Relaxed structures from a DFT study of interstitial O in a stack of monoclinic HfO2(010) between TiN(001) electrodes with 7.5 more O per nm²

They can include metastable forms and reference structures, such as a clean host or a free molecule. Learned potentials proposed many of the starting structures, and made any amorphous part.

A periodic cell (Hf56N60O128Ti60), relaxed in r2SCAN:
304
Lattice="10.59 0 0 3.6134 10.0883 0 0.1705 -0.6816 30.7804" pbc="T T T"
Ti 1.69 4.188 0.034
Ti 3.89 5.935 0.103
N 8.067 7.67 0.052
Ti 12.852 8.469 0.12
Ti 3.292 1.774 0.222
N 5.94 5.498 0.249
N 8.857 6.51 0.187
N 10.769 8.933 0.246
N 5.347 1.484 0.343
N 1.249 2.156 0.34
N 7.843 2.97 0.29
N 3.618 3.84 0.289
N 12.434 6.309 0.288
N 6.565 9.722 0.299
N 9.604 0.348 0.375
N 4.256 7.982 0.369
Ti 8.392 7.186 2.006
Ti 7.755 3.009 2.204
N 7.425 0.893 2.303
Ti 5.402 1.31 2.312
N 12.131 4.254 2.306
Ti 6.059 5.505 2.252
N 3.93 5.93 2.327
Ti 12.388 6.343 2.284
Ti 10.685 8.87 2.275
Ti 6.65 9.646 2.312
N 0.968 0.023 2.391
Ti 9.484 0.502 2.359
N 3.307 1.723 2.358
Ti 1.226 2.128 2.353
N 9.785 2.571 2.401
N 5.708 3.422 2.377
Ti 3.615 3.856 2.403
N 8.064 5.072 2.407
N 10.408 6.766 2.449
N 6.336 7.59 2.403
Ti 4.28 8.012 2.398
N 12.776 8.423 2.352
N 8.679 9.288 2.41
Ti 10.072 4.654 2.467
Ti 0.942 0.051 4.501
N 9.477 0.451 4.49
Ti 7.417 0.874 4.493
N 5.369 1.309 4.488
Ti 3.329 1.732 4.462
N 1.25 2.151 4.48
Ti 9.763 2.551 4.489
N 7.737 2.985 4.507
Ti 5.701 3.427 4.497
N 3.634 3.826 4.489
Ti 12.157 4.247 4.455
N 10.099 4.667 4.487
Ti 8.032 5.118 4.509
N 6.001 5.507 4.479
Ti 3.952 5.922 4.479
N 12.455 6.351 4.487
Ti 10.377 6.812 4.492
N 8.369 7.181 4.503
Ti 6.347 7.572 4.519
N 4.257 8.028 4.493
Ti 12.759 8.454 4.471
N 10.722 8.873 4.476
Ti 8.692 9.247 4.49
N 6.627 9.705 4.487
N 0.959 0.045 6.609
Ti 9.464 0.475 6.619
N 3.294 1.744 6.583
Ti 1.246 2.187 6.642
N 9.781 2.574 6.606
N 5.686 3.412 6.627
Ti 3.58 3.85 6.583
N 12.138 4.27 6.58
N 8.066 5.078 6.603
Ti 6.029 5.503 6.643
N 3.926 5.938 6.645
Ti 4.222 8.017 6.585
N 12.787 8.422 6.569
N 8.681 9.276 6.568
N 7.414 0.888 6.703
Ti 5.356 1.307 6.667
Ti 7.768 2.989 6.729
Ti 12.44 6.343 6.709
N 10.409 6.749 6.676
N 6.329 7.605 6.687
Ti 10.726 8.855 6.73
Ti 6.661 9.703 6.652
Ti 10.104 4.656 6.793
Ti 8.391 7.169 6.829
N 9.505 0.348 8.602
N 5.21 1.433 8.616
N 1.249 2.19 8.606
N 3.576 3.909 8.612
N 10.855 8.799 8.622
N 6.609 9.721 8.634
N 7.709 2.994 8.7
N 5.987 5.51 8.701
N 12.471 6.388 8.716
N 8.333 7.049 8.745
N 4.242 8.029 8.658
Ti 0.921 0.062 8.791
N 10.135 4.655 8.79
Ti 5.66 3.405 8.917
Ti 3.957 5.915 8.917
Ti 6.252 7.638 8.921
Ti 7.522 0.816 9.038
Ti 3.182 1.946 9.182
Ti 10.382 6.851 9.308
Ti 12.825 8.375 9.268
Ti 9.724 2.625 9.513
Ti 12.164 4.165 9.474
Ti 8.014 5.087 9.591
Ti 8.342 9.829 9.706
O 6.456 0.332 10.491
O 1.092 0.38 10.535
O 8.669 1.292 10.612
O 2.749 3.047 10.687
O 5.593 3.286 10.696
O 3.764 0.834 10.798
O 10.92 3.084 10.835
O 3.957 5.862 10.838
O 11.331 7.804 10.817
O 6.069 7.924 10.826
O 9.35 6.168 10.878
O 8.64 3.73 10.984
O 11.991 5.296 11.021
O 13.66 8.406 11.017
O 6.927 5.514 11.089
O 8.56 8.589 11.115
Hf 4.825 9.106 11.94
Hf 10.289 4.709 11.994
Hf 5.19 4.755 12.008
Hf 12.873 6.811 12.141
Hf 10.274 9.144 12.053
Hf 7.595 7.063 12.208
Hf 2.983 1.943 12.379
Hf 8.312 2.105 12.39
O 6.808 0.849 13.037
O 1.481 0.759 13.068
O 4.427 3.255 13.278
O 11.38 5.876 13.329
O 6.111 5.97 13.336
O 9.736 3.285 13.431
O 3.487 5.676 13.439
O 11.68 8.344 13.396
O 6.361 8.426 13.396
O 1.829 3.231 13.515
O 7.066 3.348 13.471
O 8.754 5.731 13.463
O 3.683 8.219 13.452
O 9.035 8.276 13.504
O 9.393 0.819 13.615
O 4.12 0.805 13.678
Hf 11.023 1.931 14.427
Hf 5.71 1.959 14.409
Hf 4.924 7.001 14.561
Hf 10.24 6.964 14.559
Hf 3.061 4.198 14.882
Hf 8.353 4.224 14.909
Hf 7.596 9.268 14.899
Hf 12.889 9.258 14.869
O 0.376 0.227 15.583
O 5.687 0.251 15.587
O 4.709 5.304 15.675
O 9.99 5.307 15.708
O 4.294 2.829 15.947
O 1.641 2.828 15.996
O 6.942 2.845 15.968
O 9.589 2.83 15.99
O 3.488 7.879 16.043
O 6.148 7.909 15.966
O 11.451 7.908 15.96
O 8.788 7.88 16.053
O 3.023 0.256 16.349
O 8.323 0.257 16.328
O 12.679 5.334 16.254
O 7.38 5.351 16.274
Hf 5.732 4.228 17.045
Hf 11.025 4.211 17.058
Hf 4.914 9.284 17.064
Hf 10.215 9.286 17.053
Hf 3.039 1.969 17.472
Hf 8.337 1.963 17.474
Hf 7.511 7.015 17.501
Hf 12.8 7.003 17.493
O 1.324 0.911 18.171
O 6.621 0.911 18.169
O 5.806 5.94 18.201
O 11.109 5.934 18.199
O 9.763 3.345 18.525
O 4.468 3.35 18.502
O 8.943 8.408 18.545
O 1.824 3.359 18.605
O 7.12 3.362 18.597
O 3.647 8.4 18.551
O 6.295 8.402 18.593
O 11.594 8.397 18.59
O 3.16 5.935 18.924
O 8.456 5.934 18.923
O 3.965 0.915 18.957
O 9.262 0.902 18.955
Hf 5.69 1.974 19.634
Hf 10.98 1.963 19.64
Hf 4.865 7.012 19.638
Hf 10.159 7.013 19.636
Hf 3.096 4.227 20.069
Hf 8.388 4.228 20.075
Hf 7.565 9.279 20.068
Hf 12.859 9.272 20.077
O 0.375 0.245 20.759
O 5.668 0.257 20.755
O 4.798 5.308 20.785
O 10.097 5.299 20.779
O 1.663 2.835 21.116
O 6.955 2.847 21.118
O 6.132 7.888 21.103
O 11.431 7.882 21.103
O 4.314 2.847 21.17
O 9.604 2.84 21.182
O 3.493 7.894 21.213
O 8.784 7.89 21.169
O 3.016 0.246 21.543
O 8.312 0.252 21.539
O 7.435 5.311 21.501
O 12.747 5.293 21.51
Hf 5.75 4.246 22.221
Hf 11.039 4.22 22.211
Hf 4.919 9.274 22.237
Hf 10.209 9.282 22.223
Hf 3.046 1.964 22.646
Hf 7.521 7.032 22.649
Hf 8.333 1.952 22.668
Hf 12.822 7.005 22.66
O 1.326 0.894 23.377
O 6.61 0.9 23.39
O 5.848 5.923 23.446
O 11.164 5.891 23.401
O 1.819 3.336 23.749
O 4.478 3.376 23.686
O 9.775 3.356 23.703
O 6.311 8.418 23.71
O 8.945 8.418 23.675
O 11.609 8.399 23.711
O 7.108 3.345 23.755
O 3.664 8.414 23.771
O 8.537 5.915 23.99
O 3.958 0.944 24.132
O 9.255 0.908 24.129
O 3.225 5.943 24.069
Hf 5.665 2.005 24.842
Hf 10.973 1.965 24.828
Hf 4.89 7.049 24.836
Hf 10.185 7.026 24.753
Hf 3.029 4.23 25.176
Hf 8.347 4.253 25.172
Hf 7.476 9.327 25.281
Hf 12.835 9.269 25.288
O 5.481 0.362 26.091
O 10.786 0.357 26.058
O 9.832 5.502 26.17
O 8.803 7.945 26.165
O 11.442 7.924 26.191
O 6.086 8.039 26.19
O 1.613 2.826 26.323
O 6.917 2.866 26.321
O 4.287 3.028 26.294
O 9.566 2.95 26.33
O 4.481 5.572 26.299
O 12.463 5.275 26.421
O 7.166 5.356 26.363
O 3.506 7.998 26.467
O 8.098 0.313 26.62
O 2.832 0.414 26.668
Hf 10.189 9.177 27.236
Hf 4.937 9.336 27.389
Hf 10.972 4.22 27.53
Hf 5.679 4.448 27.601
Hf 8.242 6.567 27.627
Hf 8.313 2.035 27.683
Hf 2.849 6.469 27.746
Hf 3.162 2.111 27.805
O 7.667 8.427 28.482
O 9.248 5.095 28.622
O 11.69 5.749 28.638
O 9.903 7.59 28.632
O 4.897 2.867 28.722
O 6.604 5.992 28.688
O 9.821 2.834 28.943
O 1.881 3.282 28.906
O 7.201 3.346 28.883
O 4.074 5.365 28.916
O 6.321 -0.051 29.029
O 0.623 0.392 28.977
O 5.221 8.188 29.036
O 13.004 7.877 29.107
O 8.597 0.687 29.182
O 3.464 0.76 29.221
Ti 8.55 8.904 29.924
Ti 10.64 6.535 29.99
Ti 8.525 4.045 30.125
Ti 10.096 1.459 30.33
Ti 6.238 7.01 30.275
Ti 5.767 2.849 30.451
Ti 4.787 9.38 30.515
Ti 7.492 0.214 30.615
